Relaxed crystal structures

K3GdO3 (C2/m), relaxed in r2SCAN:
{"group": "C2/m", "cell": {"a": 7.465, "b": 11.91, "c": 6.892, "beta": 96.69}, "sites": [["K", "4g", 0, 0.253, 0], ["K", "4h", 0, 0.2042, 0.5], ["K", "4i", 0.639, 0, 0.3706], ["Gd", "4i", 0.1916, 0, 0.1429], ["O", "4i", 0.0968, 0, 0.8213], ["O", "8j", 0.326, 0.1443, 0.2678]]}

Cs3GdO3 (C2/m), relaxed in r2SCAN:
{"group": "C2/m", "cell": {"a": 7.957, "b": 12.781, "c": 7.669, "beta": 100.58}, "sites": [["Cs", "4g", 0, 0.2619, 0], ["Cs", "4h", 0, 0.2113, 0.5], ["Cs", "4i", 0.6444, 0, 0.3528], ["Gd", "4i", 0.1741, 0, 0.1539], ["O", "4i", 0.1063, 0, 0.859], ["O", "8j", 0.3028, 0.1375, 0.2689]]}

Cs3GdO3 (P-1), relaxed in r2SCAN:
{"group": "P-1", "cell": {"a": 7.111, "b": 7.472, "c": 8.122, "alpha": 79.31, "beta": 89.74, "gamma": 65.12}, "sites": [["Cs", "2i", 0.0194, 0.1689, 0.1573], ["Cs", "2i", 0.4588, 0.7469, 0.5674], ["Cs", "2i", 0.4684, 0.2768, 0.9488], ["Gd", "2i", 0.0161, 0.3416, 0.6737], ["O", "2i", 0.1292, 0.5787, 0.5889], ["O", "2i", 0.2213, 0.5738, 0.1563], ["O", "2i", 0.2619, 0.0491, 0.7697]]}

Cs5GdO4 (P-1), relaxed in r2SCAN:
{"group": "P-1", "cell": {"a": 7.133, "b": 7.869, "c": 10.833, "alpha": 79.16, "beta": 81.57, "gamma": 70.28}, "sites": [["Cs", "2i", 0.188, 0.2337, 0.2666], ["Cs", "2i", 0.2616, 0.395, 0.5944], ["Cs", "2i", 0.2689, 0.9008, 0.5667], ["Cs", "2i", 0.2726, 0.9861, 0.9147], ["Cs", "2i", 0.276, 0.4627, 0.9299], ["Gd", "2i", 0.2358, 0.6853, 0.2613], ["O", "2i", 0.0318, 0.6559, 0.1419], ["O", "2i", 0.0674, 0.7499, 0.4431], ["O", "2i", 0.3825, 0.8881, 0.1764], ["O", "2i", 0.4668, 0.4152, 0.2883]]}

Cs5GdO4 (I-4), relaxed in r2SCAN:
{"group": "I-4", "cell": {"a": 9.785, "c": 7.109}, "sites": [["Gd", "2a", 0, 0, 0], ["Cs", "2b", 0, 0, 0.5], ["Cs", "8g", 0.3405, 0.1459, -0.0336], ["O", "8g", 0.0775, 0.1705, 0.1674]]}

Cs5GdO4 (Cmc21), relaxed in r2SCAN:
{"group": "Cmc2_1", "cell": {"a": 10.2, "b": 15.917, "c": 7.296}, "sites": [["Gd", "4a", 0, 0.3273, 0.25], ["O", "4a", 0, 0.3347, 0.5475], ["O", "4a", 0, 0.2061, 0.0995], ["O", "8b", 0.1725, 0.4013, 0.1707], ["Cs", "4a", 0, 0.5418, 0.3387], ["Cs", "8b", 0.3035, 0.4466, 0.5131], ["Cs", "8b", 0.3153, 0.2407, 0.2957]]}
